Relaxed point defects in CaMgSiO4 (Pnma)

Each is one defect in a periodic cell, named by the atoms that it adds and removes. Nearby atoms may have rearranged, and its site needn't be the most stable one. Unless it was free, the lattice is the bulk crystal's, which may come from another functional.

P in place of one Si atom (Ca16Mg16O64PSi15, charge -1), loosely relaxed in HSE06:
112
Lattice="0 -6.3659 -9.6292 0 6.3659 -9.6292 11.0906 -6.3659 0" pbc="T T T"
Mg 11.079 -6.362 -19.248
O 1.633 -0.282 -17.946
Si 0.895 -1.582 -17.272
Mg 5.518 -3.178 -16.847
Si 10.191 -4.774 -16.407
O 9.458 -6.081 -15.742
O 9.459 -3.468 -15.741
O 0.879 -1.568 -15.656
O 0.569 1.592 -15.65
O 6.084 -4.775 -15.644
O 6.406 -1.639 -15.631
O 3.889 -3.469 -15.538
Si 4.624 -4.775 -14.873
Ca 3.058 -1.587 -14.533
Mg 11.083 -6.364 -14.424
Mg 11.083 -3.185 -14.424
Ca 8.005 -4.774 -14.341
Si 6.445 -1.62 -14.017
O 7.218 -0.342 -13.366
O 7.149 -6.617 -13.325
O 4.667 -4.775 -13.259
O 7.148 -2.933 -13.325
O 4.972 -1.594 -13.261
O 10.493 -7.965 -13.218
O 10.205 -4.774 -13.178
O 1.61 -2.898 -13.123
O 1.592 -0.306 -13.104
Si 0.863 -1.607 -12.447
Ca 2.459 -4.774 -12.156
Mg 5.593 0.008 -12.078
Ca 2.354 1.592 -12.109
Mg 5.537 -6.37 -12.024
Mg 5.537 -3.18 -12.024
Ca 8.589 -7.95 -11.909
Ca 8.588 -1.599 -11.909
Si 10.126 -4.774 -11.555
O 9.459 -9.835 -10.927
O 9.418 -6.086 -10.89
O 9.419 -3.462 -10.89
O 6.349 -8.024 -10.833
O 3.89 -6.084 -10.759
O 0.565 -4.774 -10.823
O 6.096 -4.775 -10.795
O 3.89 -3.466 -10.759
O 0.824 -1.607 -10.832
O 6.349 -1.527 -10.833
O 3.903 0.291 -10.798
O 0.512 1.592 -10.798
O 6.107 1.591 -10.839
O 3.903 2.892 -10.799
O 0.824 4.789 -10.832
Si 4.61 -4.775 -10.077
Si 4.626 1.592 -10.106
Ca 3.07 -7.965 -9.746
Ca 3.07 -1.584 -9.746
Mg 11.08 -9.553 -9.619
Mg 11.044 -6.368 -9.596
Mg 11.044 -3.181 -9.596
Ca 8.014 1.592 -9.528
Ca 7.956 -4.775 -9.295
Si 6.411 -8.022 -9.214
Si 6.411 -1.528 -9.213
O 7.23 -6.77 -8.616
O 7.23 -2.78 -8.615
O 7.113 -9.336 -8.528
O 4.592 -4.774 -8.471
O 7.113 -0.214 -8.528
O 4.622 1.592 -8.486
O 10.233 -11.14 -8.394
O 10.514 -7.977 -8.394
O 4.958 -7.95 -8.429
O 10.252 -4.774 -8.372
O 4.958 -1.6 -8.429
O 10.514 -1.573 -8.394
O 1.632 -2.902 -8.317
O 1.617 -0.295 -8.318
O 1.616 3.478 -8.319
Si 0.894 -1.601 -7.643
Ca 2.495 -4.774 -7.378
Ca 2.46 1.591 -7.336
Mg 5.668 -6.259 -7.191
Mg 5.668 -3.292 -7.191
Mg 5.518 -0.006 -7.218
Ca 8.586 -7.936 -7.105
Ca 8.586 -1.613 -7.105
Si 10.211 -4.774 -6.753
O 6.761 -4.775 -6.68
O 9.526 -6.106 -6.104
O 9.526 -3.442 -6.104
O 0.88 -1.616 -6.026
O 6.406 -1.546 -6.001
O 0.601 1.592 -6.001
O 4.063 -6.016 -5.853
O 4.063 -3.533 -5.853
O 3.888 0.284 -5.909
Ca 7.857 -4.774 -4.851
Ca 3.058 -1.598 -4.903
Mg 11.071 -6.353 -4.788
P 3.909 -4.775 -4.85
Mg 11.071 -3.196 -4.788
Si 6.445 -1.564 -4.388
O 5.105 -4.775 -3.813
O 7.219 -2.842 -3.736
O 10.493 -7.95 -3.589
O 10.263 -4.774 -3.578
O 4.972 -1.59 -3.632
O 1.592 -2.877 -3.474
O 1.61 -0.285 -3.493
Si 0.862 -1.576 -2.818
Mg 5.594 -3.192 -2.448
Si 10.189 -4.774 -1.972
O 9.459 -6.08 -1.298

P in place of one Si atom (Ca16Mg16O64PSi15, atomic moments summing to 0.5 μB), loosely relaxed in HSE06:
112
Lattice="0 -6.3659 -9.6292 0 6.3659 -9.6292 11.0906 -6.3659 0" pbc="T T T"
O 1.617 -0.291 -17.957
Si 0.887 -1.596 -17.287
Mg 5.534 -3.18 -16.853
Si 10.193 -4.775 -16.418
O 9.461 -6.08 -15.752
O 9.462 -3.469 -15.751
O 0.843 -1.599 -15.671
O 0.569 1.591 -15.662
O 6.111 -4.775 -15.646
O 6.398 -1.591 -15.623
O 3.912 -3.47 -15.544
Si 4.647 -4.775 -14.878
Ca 3.049 -1.612 -14.54
Mg 0.005 -0.001 -14.446
Ca 8.024 -4.774 -14.337
Si 6.444 -1.602 -14.007
O 7.159 -6.632 -13.341
O 4.681 -4.774 -13.261
O 7.157 -2.917 -13.34
O 7.208 -0.321 -13.334
O 10.506 -7.961 -13.236
O 10.245 -4.775 -13.227
O 4.975 -1.581 -13.245
O 1.607 -2.914 -13.139
O 1.62 -0.309 -13.133
Si 0.88 -1.606 -12.469
Ca 2.508 1.591 -12.232
Ca 2.469 -4.775 -12.138
Mg 5.539 -6.361 -12.036
Mg 5.538 -3.187 -12.036
Mg 5.603 -0.016 -12.013
Ca 8.615 -7.949 -11.921
Ca 8.614 -1.601 -11.921
Si 10.215 -4.775 -11.611
O 9.451 -9.834 -10.927
O 9.477 -6.076 -10.941
O 9.477 -3.473 -10.941
O 0.84 -1.605 -10.853
O 0.594 1.591 -10.855
O 0.84 4.785 -10.853
O 6.405 -7.941 -10.801
O 0.557 -4.775 -10.844
O 6.112 -4.774 -10.823
O 6.404 -1.611 -10.8
O 3.935 0.286 -10.762
O 6.137 1.591 -10.801
O 3.935 2.897 -10.762
O 3.912 -6.079 -10.725
O 3.912 -3.469 -10.727
Si 4.647 -4.774 -10.059
Si 4.651 1.592 -10.076
Ca 3.063 -7.969 -9.748
Ca 3.063 -1.58 -9.749
Mg 11.081 -9.547 -9.633
Mg 0.005 0.003 -9.636
Mg 11.08 -0.004 -9.632
Mg 0.005 3.178 -9.636
Ca 8.029 -4.775 -9.534
Ca 8.027 1.591 -9.495
Si 6.434 -7.944 -9.184
Si 6.433 -1.608 -9.182
O 7.167 -9.252 -8.522
O 7.161 -6.635 -8.511
O 7.16 -2.915 -8.509
O 7.166 -0.299 -8.522
O 4.672 1.591 -8.457
O 10.236 -11.14 -8.404
O 4.964 -7.954 -8.432
O 10.511 -7.952 -8.42
O 4.686 -4.772 -8.443
O 10.229 -4.775 -8.406
O 4.963 -1.598 -8.43
O 10.51 -1.6 -8.42
O 1.619 -2.893 -8.327
O 1.623 -0.284 -8.326
O 1.622 3.466 -8.326
Si 0.888 -1.588 -7.658
Ca 2.446 -4.776 -7.362
Ca 2.464 1.591 -7.326
Mg 5.533 -6.354 -7.207
Mg 5.532 -3.197 -7.204
Mg 5.533 -0.003 -7.224
Ca 8.606 -7.96 -7.109
Ca 8.606 -1.59 -7.108
Si 10.167 -4.775 -6.789
O 9.426 -6.075 -6.123
O 9.426 -3.475 -6.123
O 3.93 -6.1 -5.958
O 0.843 -1.586 -6.042
O 6.396 -1.595 -5.994
O 0.543 1.591 -6.025
O 5.918 -4.779 -5.907
O 3.928 -3.452 -5.95
O 3.911 0.287 -5.913
P 4.433 -4.776 -5.163
Ca 3.049 -1.572 -4.909
Mg 11.056 -6.358 -4.809
Mg 0.005 -3.183 -4.817
Mg 11.056 -3.192 -4.81
Ca 7.943 -4.774 -4.7
Si 6.443 -1.581 -4.378
O 7.208 -2.862 -3.706
O 10.506 -7.955 -3.607
O 4.939 -4.772 -3.644
O 10.204 -4.775 -3.588
O 4.975 -1.6 -3.615
O 1.619 -2.876 -3.504
O 1.607 -0.271 -3.508
Si 0.879 -1.579 -2.839
Mg 5.603 -3.167 -2.385
Si 10.176 -4.775 -1.971
O 9.45 -6.081 -1.298

Cr in place of one Mg atom (Ca16CrMg15O64Si16, charge +4, atomic moments summing to 3.6 μB), relaxed in r2SCAN:
112
Lattice="0 -6.3659 -9.6292 0 6.3659 -9.6292 11.0906 -6.3659 0" pbc="T T T"
O 1.481 -0.224 -18.082
Si 0.857 -1.589 -17.294
Mg 5.541 -3.175 -16.847
Si 10.255 -4.847 -16.439
O 9.497 -3.519 -15.88
O 9.495 -6.123 -15.768
O 0.857 -1.547 -15.699
O 0.616 1.559 -15.672
O 6.129 -4.776 -15.64
O 6.383 -1.583 -15.649
O 3.921 -3.473 -15.536
Si 4.671 -4.774 -14.863
Ca 3.069 -1.59 -14.537
Ca 8.043 -4.786 -14.362
Mg 0.005 -0.008 -14.423
Si 6.431 -1.591 -14.033
O 7.174 -6.661 -13.357
O 7.179 -2.899 -13.371
O 10.265 -4.757 -13.258
O 4.971 -1.594 -13.259
O 7.181 -0.294 -13.349
O 10.503 -7.973 -13.233
O 4.717 -4.773 -13.246
O 1.603 -2.915 -13.13
O 1.616 -0.302 -13.122
Si 0.875 -1.605 -12.457
Ca 2.538 -4.762 -12.185
Ca 2.494 1.583 -12.167
Mg 5.56 -6.364 -12.035
Mg 5.552 -3.186 -12.042
Mg 5.545 -0.006 -12.043
Ca 8.61 -7.97 -11.911
Ca 8.571 -1.632 -11.925
Si 10.227 -4.774 -11.639
O 9.488 -6.077 -10.966
O 9.49 -3.47 -10.955
O 9.489 -9.889 -10.893
O 0.595 1.598 -10.852
O 6.383 -7.962 -10.831
O 0.607 -4.857 -10.777
O 6.133 -4.772 -10.815
O 0.832 -1.617 -10.838
O 6.394 -1.595 -10.836
O 6.145 1.582 -10.817
O 0.737 4.949 -10.793
O 3.925 -6.071 -10.72
O 3.926 -3.47 -10.721
O 3.931 0.287 -10.722
O 3.938 2.883 -10.729
Si 4.671 -4.77 -10.044
Si 4.679 1.583 -10.048
Ca 3.11 -7.977 -9.79
Ca 3.057 -1.585 -9.741
Mg 11.067 -3.234 -9.626
Mg 0.026 -3.132 -9.637
Mg 0.001 0 -9.631
Ca 8.036 -4.781 -9.521
Ca 7.982 1.61 -9.472
Si 6.414 -7.95 -9.215
Si 6.422 -1.597 -9.218
O 10.356 -11.315 -8.469
O 7.154 -9.249 -8.532
O 7.162 -6.653 -8.54
O 7.167 -2.897 -8.54
O 10.485 -1.51 -8.486
O 7.168 -0.296 -8.542
O 10.497 -7.964 -8.41
O 4.948 -7.949 -8.445
O 4.698 -4.772 -8.427
O 10.261 -4.749 -8.424
O 4.96 -1.594 -8.447
O 4.71 1.596 -8.431
O 1.603 3.523 -8.369
O 1.603 -2.896 -8.308
O 1.606 -0.289 -8.296
Si 0.866 -1.592 -7.624
Ca 2.483 1.604 -7.351
Ca 2.522 -4.735 -7.337
Mg 5.548 -6.361 -7.219
Mg 5.541 -3.181 -7.219
Mg 5.533 -0.002 -7.227
Ca 8.598 -7.949 -7.096
Ca 8.555 -1.605 -7.077
Si 10.218 -4.762 -6.805
O 9.477 -6.065 -6.14
O 9.49 -3.451 -6.133
O 6.121 -4.773 -6.003
O 0.828 -1.609 -6.005
O 6.376 -1.594 -6.016
O 0.59 1.607 -6.029
O 3.911 -6.073 -5.913
O 3.913 -3.467 -5.891
O 3.918 0.294 -5.905
Si 4.661 -4.775 -5.229
Ca 3.05 -1.581 -4.9
Mg 11.088 -6.358 -4.839
Mg 0.001 -3.183 -4.817
Mg 0.001 3.183 -4.816
Ca 8.024 -4.777 -4.725
Si 6.422 -1.593 -4.399
O 7.171 -2.894 -3.726
O 10.476 -7.925 -3.59
O 4.71 -4.783 -3.613
O 10.236 -4.819 -3.564
O 4.963 -1.59 -3.622
O 1.597 -0.244 -3.494
O 1.596 -2.847 -3.383
Si 0.838 -1.519 -2.823
Mg 5.551 -3.191 -2.415
Si 10.236 -4.778 -1.968
O 9.611 -6.142 -1.18
Cr 0.001 0 -0.002

Cr in place of one Mg atom (Ca16CrMg15O64Si16, charge +2, atomic moments summing to 1.8 μB), relaxed in r2SCAN:
112
Lattice="0 -6.3659 -9.6292 0 6.3659 -9.6292 11.0906 -6.3659 0" pbc="T T T"
O 1.485 -0.228 -18.088
Si 0.864 -1.594 -17.302
Mg 5.542 -3.179 -16.849
Si 10.252 -4.852 -16.435
O 9.5 -3.523 -15.876
O 9.502 -6.133 -15.768
O 6.123 -4.782 -15.658
O 0.866 -1.55 -15.708
O 0.617 1.551 -15.67
O 3.919 -3.469 -15.551
O 6.398 -1.585 -15.64
Si 4.658 -4.777 -14.885
Ca 3.09 -1.595 -14.538
Ca 8.025 -4.792 -14.368
Mg 0.007 -0.009 -14.417
Si 6.447 -1.594 -14.023
O 7.186 -6.66 -13.351
O 7.19 -2.907 -13.364
O 4.71 -4.776 -13.265
O 10.263 -4.761 -13.253
O 7.188 -0.292 -13.34
O 10.51 -7.98 -13.242
O 4.984 -1.599 -13.249
O 1.605 -2.926 -13.14
O 1.621 -0.306 -13.131
Si 0.887 -1.611 -12.468
Ca 2.553 -4.763 -12.191
Ca 2.499 1.573 -12.161
Mg 5.567 -6.367 -12.041
Mg 5.552 -3.19 -12.046
Mg 5.545 -0.011 -12.045
Ca 8.604 -7.966 -11.924
Ca 8.566 -1.641 -11.933
Si 10.219 -4.781 -11.63
O 9.486 -6.086 -10.961
O 9.495 -3.467 -10.953
O 9.491 -9.893 -10.891
O 6.396 -7.966 -10.821
O 0.608 -4.864 -10.78
O 6.124 -4.777 -10.834
O 0.84 -1.628 -10.849
O 6.407 -1.6 -10.824
O 0.592 1.591 -10.847
O 6.136 1.579 -10.831
O 0.741 4.95 -10.802
O 3.918 -6.082 -10.734
O 3.92 -3.468 -10.736
O 3.927 0.275 -10.736
O 3.931 2.883 -10.743
Si 4.659 -4.772 -10.065
Si 4.663 1.576 -10.065
Ca 3.141 -7.983 -9.793
Ca 3.073 -1.589 -9.734
Mg 11.063 -3.243 -9.63
Mg 0.032 -3.134 -9.636
Mg 0.004 -0.006 -9.635
Ca 8.024 -4.786 -9.535
Ca 7.958 1.608 -9.473
Si 6.435 -7.952 -9.203
Si 6.437 -1.604 -9.205
O 10.353 -11.322 -8.468
O 7.166 -9.258 -8.526
O 7.171 -6.65 -8.533
O 7.177 -2.907 -8.533
O 10.491 -1.516 -8.491
O 7.178 -0.295 -8.535
O 4.962 -7.954 -8.437
O 10.505 -7.967 -8.422
O 4.69 -4.776 -8.445
O 10.257 -4.748 -8.42
O 4.972 -1.599 -8.435
O 4.702 1.59 -8.448
O 1.609 3.519 -8.378
O 1.603 -2.909 -8.317
O 1.613 -0.29 -8.308
Si 0.879 -1.595 -7.64
Ca 2.531 -4.734 -7.335
Ca 2.494 1.592 -7.344
Mg 5.553 -6.364 -7.224
Mg 5.545 -3.186 -7.224
Mg 5.531 -0.009 -7.228
Ca 8.598 -7.95 -7.109
Ca 8.545 -1.612 -7.077
Si 10.211 -4.765 -6.8
O 9.477 -6.07 -6.136
O 9.493 -3.45 -6.128
O 6.113 -4.776 -6.02
O 0.836 -1.613 -6.017
O 6.387 -1.6 -6.004
O 0.587 1.605 -6.027
O 3.909 -6.084 -5.929
O 3.907 -3.468 -5.905
O 3.911 0.283 -5.918
Si 4.649 -4.782 -5.246
Ca 3.073 -1.585 -4.901
Mg 0.001 0 -4.852
Mg 0.004 -3.189 -4.822
Mg 0.004 3.179 -4.82
Ca 8.007 -4.781 -4.731
Si 6.439 -1.599 -4.384
O 7.179 -2.906 -3.717
O 10.482 -7.927 -3.599
O 4.7 -4.79 -3.629
O 10.231 -4.825 -3.561
O 4.975 -1.594 -3.61
O 1.597 -0.243 -3.501
O 1.598 -2.854 -3.391
Si 0.847 -1.524 -2.836
Mg 5.555 -3.196 -2.42
Si 10.234 -4.781 -1.968
O 9.611 -6.146 -1.181
Cr 0.005 -0.006 -0.007

Cr in place of one Mg atom (Ca16CrMg15O64Si16, atomic moments summing to 3.5 μB), relaxed in r2SCAN:
112
Lattice="0 -6.3659 -9.6292 0 6.3659 -9.6292 11.0906 -6.3659 0" pbc="T T T"
O 1.61 -0.279 -17.956
Si 0.894 -1.6 -17.277
Mg 5.547 -3.178 -16.849
Si 10.147 -4.704 -16.397
O 9.439 -6.048 -15.771
O 9.438 -3.423 -15.65
O 0.838 -1.574 -15.664
O 0.549 1.61 -15.676
O 6.129 -4.769 -15.642
O 6.393 -1.589 -15.629
O 3.924 -3.464 -15.541
Si 4.661 -4.771 -14.874
Mg 11.079 -6.353 -14.459
Ca 3.067 -1.59 -14.548
Ca 8.016 -4.772 -14.304
Si 6.437 -1.589 -14.011
O 7.163 -6.656 -13.342
O 4.699 -4.774 -13.255
O 7.163 -2.897 -13.333
O 7.18 -0.285 -13.342
O 10.506 -7.956 -13.249
O 10.244 -4.796 -13.225
O 4.969 -1.584 -13.243
O 1.614 -2.903 -13.136
O 1.621 -0.287 -13.143
Si 0.88 -1.59 -12.472
Ca 2.487 -4.784 -12.153
Ca 2.487 1.59 -12.152
Mg 5.542 -6.37 -12.036
Mg 5.545 -3.18 -12.033
Mg 5.551 -0.001 -12.036
Ca 8.6 -7.954 -11.933
Ca 8.621 -1.609 -11.93
Si 10.202 -4.794 -11.608
O 9.454 -9.834 -10.962
O 9.457 -6.091 -10.933
O 9.479 -3.48 -10.939
O 0.832 -1.596 -10.854
O 0.977 4.561 -10.896
O 6.388 -7.959 -10.819
O 0.572 -4.761 -10.823
O 6.125 -4.774 -10.828
O 6.399 -1.594 -10.819
O 0.582 1.554 -10.847
O 6.13 1.587 -10.835
O 3.922 -6.082 -10.73
O 3.919 -3.47 -10.734
O 3.928 0.28 -10.73
O 3.931 2.892 -10.735
Si 4.656 -4.775 -10.061
Si 4.663 1.587 -10.062
Ca 3.07 -7.969 -9.754
Ca 3.058 -1.593 -9.747
Mg 0.043 3.157 -9.652
Mg 11.05 -9.523 -9.61
Mg 0.001 0 -9.631
Ca 8.034 -4.773 -9.516
Ca 8.022 1.603 -9.508
Si 6.429 -7.953 -9.2
Si 6.437 -1.592 -9.201
O 7.162 -9.258 -8.528
O 7.165 -6.646 -8.532
O 7.174 -2.897 -8.528
O 7.171 -0.285 -8.532
O 10.115 -10.928 -8.367
O 4.963 -7.954 -8.427
O 10.511 -7.92 -8.415
O 4.694 -4.772 -8.443
O 10.26 -4.771 -8.409
O 4.968 -1.592 -8.434
O 10.521 -1.606 -8.439
O 4.705 1.592 -8.443
O 1.613 -2.886 -8.323
O 1.636 -0.276 -8.33
O 1.639 3.467 -8.301
Si 0.891 -1.573 -7.654
Ca 2.472 -4.757 -7.331
Ca 2.493 1.588 -7.329
Mg 5.542 -6.366 -7.226
Mg 5.548 -3.187 -7.229
Mg 5.551 0.004 -7.226
Ca 8.606 -7.957 -7.11
Ca 8.606 -1.583 -7.11
Si 10.212 -4.777 -6.79
O 9.472 -6.079 -6.119
O 9.478 -3.464 -6.126
O 6.124 -4.782 -6.019
O 0.849 -1.571 -6.037
O 6.394 -1.592 -6.007
O 0.587 1.589 -6.013
O 3.913 -6.081 -5.92
O 3.93 -3.47 -5.929
O 3.929 0.29 -5.92
Si 4.655 -4.777 -5.252
Ca 3.077 -1.594 -4.958
Mg 0.001 -3.183 -4.816
Mg 0.013 -0.014 -4.803
Mg 0.001 3.183 -4.816
Ca 8.026 -4.776 -4.714
Si 6.432 -1.596 -4.388
O 7.169 -2.903 -3.721
O 10.544 -7.976 -3.586
O 4.7 -4.778 -3.633
O 10.255 -4.792 -3.598
O 1.654 -2.944 -3.612
O 4.964 -1.597 -3.62
O 1.654 -0.319 -3.491
Si 0.945 -1.662 -2.865
Mg 5.545 -3.188 -2.413
Si 10.199 -4.767 -1.985
O 9.483 -6.088 -1.306
Cr 0.001 0 -0.002

Cr in place of one Mg atom (Ca16CrMg15O64Si16, charge -2, atomic moments summing to 3.7 μB), loosely relaxed in r2SCAN:
112
Lattice="0 -6.3659 -9.6292 0 6.3659 -9.6292 11.0906 -6.3659 0" pbc="T T T"
O 1.895 -0.417 -17.72
Si 0.98 -1.654 -17.217
Mg 5.544 -3.185 -16.856
Si 10.141 -4.707 -16.407
O 9.436 -6.046 -15.76
O 0.542 1.606 -15.679
O 6.123 -4.771 -15.632
O 9.437 -3.421 -15.647
O 0.835 -1.654 -15.6
O 6.377 -1.608 -15.646
O 3.921 -3.471 -15.539
Si 4.653 -4.774 -14.863
Ca 3.055 -1.586 -14.567
Mg 11.084 -6.365 -14.465
Ca 8.018 -4.769 -14.308
Si 6.417 -1.601 -14.027
O 7.156 -6.645 -13.35
O 7.148 -0.292 -13.373
O 7.146 -2.902 -13.34
O 4.951 -1.595 -13.25
O 10.518 -7.942 -13.23
O 4.687 -4.778 -13.244
O 10.243 -4.789 -13.225
O 1.635 -2.895 -13.121
O 1.628 -0.276 -13.143
Si 0.897 -1.584 -12.464
Ca 2.438 -4.794 -12.106
Ca 2.483 1.599 -12.145
Mg 5.533 -6.368 -12.04
Mg 5.529 -3.183 -12.035
Mg 5.554 0.002 -12.04
Ca 8.599 -7.924 -11.949
Ca 8.616 -1.591 -11.939
Si 10.198 -4.78 -11.607
O 9.444 -9.75 -10.969
O 9.454 -6.08 -10.93
O 0.484 -4.741 -10.902
O 9.477 -3.469 -10.933
O 0.998 4.546 -10.889
O 6.39 -7.953 -10.827
O 6.12 -4.773 -10.825
O 0.85 -1.58 -10.844
O 6.378 -1.595 -10.831
O 0.578 1.558 -10.847
O 6.111 1.591 -10.829
O 3.93 -6.091 -10.725
O 3.914 -3.476 -10.723
O 3.918 0.28 -10.729
O 3.925 2.896 -10.73
Si 4.649 1.589 -10.056
Si 4.652 -4.781 -10.05
Ca 3.063 -7.966 -9.717
Ca 3.059 -1.598 -9.744
Mg 11.044 -9.538 -9.634
Mg 0.001 0 -9.631
Mg 0.049 3.172 -9.628
Ca 8.033 -4.768 -9.518
Ca 8.03 1.599 -9.545
Si 6.443 -7.955 -9.206
Si 6.441 -1.586 -9.212
O 7.167 -9.262 -8.532
O 7.175 -6.647 -8.534
O 7.179 -2.891 -8.539
O 7.163 -0.276 -8.537
O 10.095 -10.913 -8.373
O 4.981 -7.958 -8.434
O 10.514 -7.924 -8.415
O 4.714 -4.772 -8.432
O 10.243 -4.787 -8.418
O 4.973 -1.594 -8.437
O 10.608 -1.626 -8.36
O 4.703 1.587 -8.436
O 1.615 -2.897 -8.329
O 1.638 -0.286 -8.332
O 1.649 3.383 -8.294
Si 0.894 -1.586 -7.655
Ca 2.477 -4.775 -7.323
Ca 2.494 1.557 -7.313
Mg 5.539 -6.369 -7.222
Mg 5.564 -3.184 -7.227
Ca 8.654 -1.573 -7.156
Mg 5.56 0.002 -7.222
Ca 8.609 -7.966 -7.117
Si 10.196 -4.783 -6.798
O 9.464 -6.09 -6.119
O 9.458 -3.471 -6.141
O 6.142 -4.771 -6.012
O 0.85 -1.578 -6.037
O 6.405 -1.589 -6.018
O 0.575 1.575 -6.032
O 3.945 -6.075 -5.889
O 3.947 -3.464 -5.922
O 3.937 0.278 -5.912
Si 4.676 -4.766 -5.235
Ca 3.074 -1.598 -4.954
Mg 0.001 -3.183 -4.816
Mg 0.009 -0.001 -4.797
Mg 0.001 3.183 -4.816
Ca 8.038 -4.78 -4.695
Si 6.44 -1.593 -4.399
O 10.258 -4.712 -3.662
O 7.172 -2.896 -3.723
O 10.551 -7.972 -3.583
O 4.715 -4.759 -3.616
O 1.655 -2.945 -3.615
O 4.97 -1.596 -3.63
O 1.657 -0.32 -3.502
Si 0.952 -1.66 -2.855
Mg 5.549 -3.182 -2.406
Si 10.112 -4.713 -2.045
O 9.198 -5.95 -1.542
Cr 0 0 -0.002

Cr in place of one Mg atom (Ca16CrMg15O64Si16, charge -1, atomic moments summing to 4 μB), loosely relaxed in r2SCAN:
112
Lattice="0 -6.3659 -9.6292 0 6.3659 -9.6292 11.0906 -6.3659 0" pbc="T T T"
O 1.884 -0.414 -17.722
Si 0.971 -1.653 -17.223
Mg 5.544 -3.185 -16.857
Si 10.147 -4.709 -16.402
O 9.438 -6.046 -15.757
O 0.546 1.605 -15.672
O 6.126 -4.771 -15.637
O 9.439 -3.423 -15.65
O 0.829 -1.656 -15.606
O 6.375 -1.61 -15.64
O 3.92 -3.473 -15.54
Si 4.658 -4.775 -14.868
Ca 3.051 -1.585 -14.574
Mg 11.083 -6.364 -14.464
Ca 8.019 -4.768 -14.307
Si 6.41 -1.602 -14.022
O 7.146 -0.294 -13.374
O 7.155 -6.645 -13.348
O 7.143 -2.903 -13.339
O 10.514 -7.941 -13.235
O 4.687 -4.779 -13.25
O 10.241 -4.785 -13.219
O 4.945 -1.596 -13.246
O 1.635 -2.892 -13.123
O 1.626 -0.275 -13.146
Si 0.893 -1.582 -12.47
Ca 2.44 -4.792 -12.112
Ca 2.485 1.599 -12.146
Mg 5.532 -6.368 -12.039
Mg 5.528 -3.183 -12.035
Mg 5.556 0.003 -12.041
Ca 8.6 -7.926 -11.943
Ca 8.613 -1.59 -11.94
Si 10.202 -4.777 -11.601
O 9.45 -9.753 -10.964
O 9.454 -6.077 -10.931
O 0.493 -4.739 -10.896
O 9.477 -3.467 -10.931
O 0.85 -1.576 -10.85
O 0.987 4.558 -10.894
O 6.391 -7.952 -10.822
O 6.123 -4.773 -10.83
O 6.38 -1.595 -10.825
O 0.582 1.56 -10.843
O 6.116 1.591 -10.832
O 3.929 -6.088 -10.725
O 3.914 -3.476 -10.724
O 3.921 0.281 -10.73
O 3.926 2.896 -10.73
Si 4.656 -4.78 -10.055
Si 4.654 1.589 -10.061
Ca 3.059 -7.964 -9.718
Ca 3.057 -1.598 -9.747
Mg 11.045 -9.539 -9.633
Mg 0.001 0 -9.631
Mg 0.047 3.172 -9.629
Ca 8.035 -4.769 -9.515
Ca 8.034 1.597 -9.544
Si 6.438 -7.956 -9.202
Si 6.436 -1.587 -9.207
O 7.167 -9.262 -8.533
O 7.171 -6.648 -8.532
O 7.179 -2.89 -8.538
O 7.164 -0.279 -8.537
O 10.105 -10.925 -8.368
O 4.977 -7.958 -8.43
O 10.511 -7.927 -8.419
O 4.713 -4.771 -8.437
O 10.242 -4.791 -8.412
O 4.97 -1.594 -8.432
O 10.599 -1.628 -8.366
O 4.702 1.585 -8.44
O 1.615 -2.9 -8.331
O 1.638 -0.29 -8.331
O 1.643 3.387 -8.298
Si 0.89 -1.59 -7.661
Ca 2.48 -4.777 -7.322
Ca 2.493 1.559 -7.319
Mg 5.537 -6.369 -7.221
Mg 5.565 -3.184 -7.227
Mg 5.56 0.002 -7.223
Ca 8.608 -7.965 -7.115
Ca 8.653 -1.574 -7.15
Si 10.2 -4.784 -6.792
O 9.467 -6.091 -6.116
O 9.458 -3.475 -6.139
O 6.147 -4.771 -6.016
O 0.852 -1.582 -6.043
O 6.406 -1.588 -6.013
O 0.579 1.574 -6.027
O 3.947 -6.073 -5.888
O 3.949 -3.463 -5.923
O 3.938 0.278 -5.914
Si 4.682 -4.764 -5.24
Ca 3.073 -1.599 -4.955
Mg 0.001 -3.183 -4.816
Mg 0.01 -0.002 -4.798
Mg 0.001 3.183 -4.816
Ca 8.042 -4.782 -4.688
Si 6.435 -1.591 -4.394
O 10.263 -4.71 -3.657
O 7.172 -2.893 -3.722
O 10.546 -7.971 -3.59
O 4.717 -4.756 -3.622
O 1.653 -2.943 -3.612
O 4.967 -1.595 -3.625
O 1.655 -0.32 -3.505
Si 0.945 -1.657 -2.86
Mg 5.549 -3.182 -2.405
Si 10.121 -4.714 -2.039
O 9.208 -5.953 -1.54
Cr 0.001 0 -0.002
